Relaxed structures: F-43m ZnS(111)A on P63/m Sr3GaN3(0001)

4 cells of ZnS(111)A on 1 of Sr3GaN3(0001), with [1-10] along [11-20]; the film is strained by −0.6% and −0.6% in the plane and +0.5% along its normal. The learned potential PET-MAD placed the film on the substrate, for up to three pairs of terminations. DFT then relaxed up to 6 Å on each side of the interface, with the rest of the substrate held and the rest of the film rigid, and the same atoms of each slab alone.

The interface (9 Ga, 27 N, 32 S, 27 Sr and 32 Zn atoms), relaxed in r2SCAN+rVV10:
127
Lattice="7.5487 0 0 -3.7743 6.5373 0 0 0 60.48" pbc="T T F"
Ga 3.77 2.177 6.644
N 2.725 0.563 6.808
N 5.687 2.08 6.811
Sr 0.81 2.263 6.794
N 2.894 3.886 6.811
Sr -2.224 4.703 6.796
Sr 1.408 6.108 6.793
Sr 2.437 0.483 9.444
Sr 5.912 1.869 9.445
N 0.778 2.618 9.419
Sr 2.974 4.186 9.445
Ga -0.002 4.359 9.409
N -1.901 4.553 9.419
N 1.117 5.906 9.42
N 2.675 0.616 12.136
N 5.677 2.008 12.136
Ga 3.774 2.179 12.136
Sr 0.797 2.339 12.136
N 2.971 3.913 12.136
Sr -2.147 4.678 12.136
Sr 1.35 6.058 12.136
Sr 2.424 0.479 14.837
Sr 5.922 1.86 14.837
N 0.804 2.625 14.837
Sr 2.977 4.199 14.837
Ga 0 4.358 14.837
N -1.903 4.529 14.837
N 1.099 5.921 14.837
N 2.675 0.616 17.537
N 5.677 2.008 17.537
Ga 3.774 2.179 17.537
Sr 0.797 2.339 17.537
N 2.971 3.913 17.537
Sr -2.147 4.678 17.537
Sr 1.35 6.058 17.537
Sr 2.424 0.479 20.238
Sr 5.922 1.86 20.238
N 0.804 2.625 20.238
Sr 2.977 4.199 20.238
Ga 0 4.358 20.238
N -1.903 4.529 20.238
N 1.099 5.921 20.238
N 2.675 0.616 22.938
N 5.677 2.008 22.938
Ga 3.774 2.179 22.938
Sr 0.797 2.339 22.938
N 2.971 3.913 22.938
Sr -2.147 4.678 22.938
Sr 1.35 6.058 22.938
Sr 2.42 0.485 25.625
Sr 5.922 1.852 25.625
N 0.799 2.631 25.646
Sr 2.987 4.201 25.625
Ga 0.002 4.358 25.626
N -1.893 4.532 25.645
N 1.1 5.913 25.646
N 2.581 0.7 28.242
N 5.658 1.883 28.242
Ga 3.778 2.18 28.247
N 3.095 3.956 28.242
Sr 0.683 2.338 28.333
Sr -2.086 4.779 28.331
Sr 1.413 5.958 28.333
Zn 2.268 0.828 30.347
Zn 5.705 1.548 30.347
Zn 3.365 4.165 30.347
S 0.005 0.001 30.741
S 1.615 2.983 31.065
S -1.99 3.655 31.064
S 0.393 6.442 31.065
Zn 0.007 0.002 33.197
Zn 1.836 3.185 33.347
Zn -1.925 3.365 33.347
Zn 0.111 6.532 33.348
S -0.086 2.152 34.096
S 3.782 2.182 34.109
S 1.966 5.384 34.095
S -1.859 5.545 34.095
Zn 0.007 2.181 36.42
Zn 3.782 2.181 36.42
Zn -1.88 5.45 36.42
Zn 1.894 5.45 36.42
S 1.895 1.092 37.21
S 5.669 1.092 37.21
S 0.007 4.36 37.21
S 3.782 4.36 37.21
Zn 1.895 1.092 39.534
Zn 5.669 1.092 39.534
Zn 0.007 4.36 39.534
Zn 3.782 4.36 39.534
S 0.007 0.002 40.324
S 3.782 0.002 40.324
S -1.88 3.271 40.324
S 1.895 3.271 40.324
Zn 0.007 0.002 42.649
Zn 3.782 0.002 42.649
Zn -1.88 3.271 42.649
Zn 1.894 3.271 42.649
S 0.007 2.181 43.439
S 3.782 2.181 43.439
S -1.88 5.45 43.439
S 1.894 5.45 43.439
Zn 0.007 2.181 45.764
Zn 3.782 2.181 45.764
Zn -1.88 5.45 45.764
Zn 1.894 5.45 45.764
S 1.895 1.092 46.554
S 5.669 1.092 46.554
S 0.007 4.36 46.554
S 3.782 4.36 46.554
Zn 5.67 0.992 48.87
Zn 1.896 1.093 48.911
Zn 0.095 4.412 48.871
Zn 3.695 4.413 48.871
S -1.88 3.272 49.303
S 0.013 0.007 49.769
S 3.778 0.007 49.768
S 1.896 3.266 49.769
Zn -1.88 3.27 51.472
Zn 1.896 3.396 52.173
Zn 0.113 6.479 52.173
Zn 3.677 6.483 52.175
S -0.088 2.24 52.791
S 3.876 2.237 52.795
S -1.881 5.341 52.789
S 1.894 5.452 53.103
Zn -1.882 3.274 53.851

The strained slab of F-43m ZnS(111)A alone (32 S and 32 Zn atoms), relaxed in r2SCAN+rVV10:
64
Lattice="7.5487 0 0 -3.7743 6.5373 0 0 0 38.4" pbc="T T F"
Zn 2.013 1.166 7.694
Zn 5.554 1.165 7.694
Zn 3.783 4.232 7.694
S 0.01 0.009 7.844
S -1.728 3.363 7.798
S 1.747 3.362 7.796
S 0.009 6.373 7.794
Zn -1.861 3.281 10.119
Zn 1.888 3.281 10.118
Zn 0.013 6.526 10.117
Zn 0.013 0.005 10.221
S 3.788 2.183 10.939
S 0.013 2.191 10.96
S -1.869 5.45 10.96
S 1.895 5.449 10.96
Zn 0.014 2.181 13.275
Zn 3.789 2.181 13.275
Zn -1.873 5.45 13.275
Zn 1.902 5.45 13.275
S 1.902 1.091 14.065
S 5.676 1.091 14.065
S 0.014 4.36 14.065
S 3.789 4.36 14.065
Zn 1.902 1.091 16.39
Zn 5.676 1.091 16.39
Zn 0.014 4.36 16.39
Zn 3.789 4.36 16.39
S 0.014 0.002 17.18
S 3.789 0.002 17.18
S -1.873 3.271 17.18
S 1.902 3.271 17.18
Zn 0.015 0.002 19.505
Zn 3.789 0.002 19.505
Zn -1.873 3.271 19.505
Zn 1.902 3.271 19.505
S 0.014 2.181 20.295
S 3.789 2.181 20.295
S -1.873 5.45 20.295
S 1.902 5.45 20.295
Zn 0.014 2.181 22.619
Zn 3.789 2.181 22.619
Zn -1.873 5.45 22.619
Zn 1.902 5.45 22.619
S 1.902 1.091 23.41
S 5.676 1.091 23.41
S 0.014 4.36 23.41
S 3.789 4.36 23.41
Zn 5.677 0.992 25.726
Zn 0.102 4.412 25.726
Zn 3.702 4.413 25.726
Zn 1.903 1.093 25.766
S -1.873 3.272 26.159
S 0.02 0.007 26.625
S 3.785 0.006 26.624
S 1.903 3.265 26.625
Zn -1.873 3.27 28.328
Zn 1.903 3.395 29.028
Zn 0.12 6.479 29.029
Zn 3.684 6.483 29.03
S -0.081 2.24 29.647
S -1.874 5.34 29.645
S 3.883 2.236 29.651
S 1.901 5.452 29.959
Zn -1.875 3.274 30.706

The interface (9 Ga, 27 N, 32 S, 27 Sr and 32 Zn atoms), relaxed in r2SCAN+rVV10:
127
Lattice="7.5487 0 0 -3.7743 6.5373 0 0 0 61.44" pbc="T T F"
Ga 3.77 2.177 6.896
Sr 0.81 2.263 7.046
Sr -2.224 4.703 7.048
Sr 1.408 6.108 7.044
N 2.725 0.563 7.06
N 5.687 2.08 7.063
N 2.894 3.886 7.063
Sr 2.437 0.483 9.695
Sr 5.912 1.869 9.696
N 0.778 2.618 9.671
Sr 2.974 4.186 9.696
Ga -0.002 4.359 9.66
N -1.901 4.553 9.67
N 1.117 5.906 9.671
N 2.675 0.616 12.388
N 5.677 2.008 12.388
Ga 3.774 2.179 12.388
Sr 0.797 2.339 12.388
N 2.971 3.913 12.388
Sr -2.147 4.678 12.388
Sr 1.35 6.058 12.388
Sr 2.424 0.479 15.088
Sr 5.922 1.86 15.088
N 0.804 2.625 15.088
Sr 2.977 4.199 15.088
Ga 0 4.358 15.088
N -1.903 4.529 15.088
N 1.099 5.921 15.088
N 2.675 0.616 17.789
N 5.677 2.008 17.789
Ga 3.774 2.179 17.789
Sr 0.797 2.339 17.789
N 2.971 3.913 17.789
Sr -2.147 4.678 17.789
Sr 1.35 6.058 17.789
Sr 2.424 0.479 20.489
Sr 5.922 1.86 20.489
N 0.804 2.625 20.489
Sr 2.977 4.199 20.489
Ga 0 4.358 20.489
N -1.903 4.529 20.489
N 1.099 5.921 20.489
N 2.675 0.616 23.189
N 5.677 2.008 23.189
Ga 3.774 2.179 23.189
Sr 0.797 2.339 23.189
N 2.971 3.913 23.189
Sr -2.147 4.678 23.189
Sr 1.35 6.058 23.189
Sr 2.494 0.505 25.855
Sr 5.92 1.849 25.883
N 0.806 2.608 25.87
Sr 2.981 4.197 25.879
Ga 0.014 4.348 25.898
N -1.876 4.593 25.874
N 1.091 5.917 25.918
N 5.664 1.97 28.385
N 2.978 3.856 28.408
Sr 0.771 2.266 28.54
Sr -2.164 4.665 28.479
Sr 1.48 5.998 28.641
Ga 3.831 2.204 28.717
N 2.734 0.632 29.038
S -0.086 4.222 30.36
Zn 2.959 0.405 30.943
Zn -1.837 3.552 31.894
Zn 1.626 3.747 31.948
S 3.602 2.54 32.294
Zn 7.322 0.232 32.597
S -2.011 5.796 32.624
S 1.534 5.932 32.656
S -0.095 2.437 32.936
Zn 3.631 2.533 34.704
Zn -2.002 5.809 34.997
Zn 1.731 5.809 34.965
Zn -0.151 2.49 35.206
S 3.635 4.685 35.701
S 1.82 1.447 35.769
S 5.44 1.448 35.776
S -0.137 4.713 35.794
Zn 1.745 1.443 38.087
Zn 5.519 1.443 38.087
Zn -0.142 4.711 38.087
Zn 3.632 4.711 38.087
S -0.142 0.353 38.877
S 3.632 0.353 38.877
S -2.03 3.622 38.877
S 1.745 3.622 38.877
Zn -0.142 0.353 41.201
Zn 3.632 0.353 41.201
Zn -2.03 3.622 41.201
Zn 1.745 3.622 41.201
S -0.142 2.532 41.991
S 3.632 2.532 41.991
S -2.03 5.801 41.991
S 1.745 5.801 41.991
Zn -0.142 2.532 44.316
Zn 3.632 2.532 44.316
Zn -2.03 5.801 44.316
Zn 1.745 5.801 44.316
S 1.745 1.443 45.106
S 5.519 1.443 45.106
S -0.142 4.711 45.106
S 3.632 4.711 45.106
Zn 1.745 1.443 47.431
Zn 5.519 1.443 47.431
Zn -0.142 4.711 47.431
Zn 3.632 4.711 47.431
S -0.142 0.353 48.221
S 3.632 0.353 48.221
S -2.03 3.622 48.221
S 1.745 3.622 48.221
Zn -0.16 0.346 50.547
Zn 3.649 0.344 50.547
Zn -2.032 3.624 50.538
Zn 1.742 3.643 50.547
S -0.13 2.526 51.341
S 3.615 2.525 51.34
S -2.031 5.82 51.34
S 1.746 5.802 51.319
Zn -0.518 2.753 53.606
Zn 4.008 2.753 53.603
Zn -2.029 5.371 53.605
Zn 1.746 5.806 53.661
S -0.105 4.736 54.549
S 3.598 4.735 54.545
S 5.52 1.405 54.55

The strained slab of F-43m ZnS(111)A alone (32 S and 32 Zn atoms), relaxed in r2SCAN+rVV10:
64
Lattice="7.5487 0 0 -3.7743 6.5373 0 0 0 38.4" pbc="T T F"
S -0.145 4.719 7.039
Zn 3.63 0.095 8.484
Zn -1.802 3.76 8.48
Zn 1.511 3.758 8.48
S 3.628 2.534 8.968
Zn -0.147 0.357 9.379
S -0.147 2.543 9.609
S -2.029 5.803 9.605
S 1.737 5.799 9.609
Zn 3.629 2.53 11.413
Zn -0.145 2.519 11.913
Zn -2.047 5.809 11.91
Zn 1.755 5.808 11.914
S 1.81 1.482 12.559
S 5.447 1.482 12.559
S 3.629 4.63 12.559
S -0.147 4.712 12.623
Zn 1.743 1.439 14.898
Zn 5.517 1.439 14.898
Zn -0.144 4.708 14.898
Zn 3.63 4.708 14.898
S -0.144 0.35 15.688
S 3.63 0.35 15.688
S -2.032 3.618 15.688
S 1.743 3.618 15.688
Zn -0.144 0.35 18.012
Zn 3.63 0.35 18.012
Zn -2.032 3.618 18.012
Zn 1.743 3.618 18.012
S -0.144 2.529 18.802
S 3.63 2.529 18.802
S -2.032 5.798 18.802
S 1.743 5.798 18.802
Zn -0.144 2.529 21.127
Zn 3.63 2.529 21.127
Zn -2.032 5.798 21.127
Zn 1.743 5.798 21.127
S 1.743 1.439 21.917
S 5.517 1.439 21.917
S -0.144 4.708 21.917
S 3.63 4.708 21.917
Zn 1.743 1.439 24.242
Zn 5.517 1.439 24.242
Zn -0.144 4.708 24.242
Zn 3.63 4.708 24.242
S -0.144 0.35 25.032
S 3.63 0.35 25.032
S -2.032 3.618 25.032
S 1.743 3.618 25.032
Zn -2.034 3.62 27.349
Zn -0.162 0.343 27.358
Zn 3.647 0.341 27.358
Zn 1.74 3.639 27.358
S 1.744 5.799 28.13
S -0.132 2.522 28.152
S 3.613 2.522 28.151
S -2.034 5.817 28.152
Zn 4.006 2.75 30.414
Zn -0.52 2.75 30.417
Zn -2.031 5.368 30.416
Zn 1.744 5.803 30.472
S 5.518 1.401 31.361
S -0.107 4.732 31.36
S 3.596 4.732 31.356
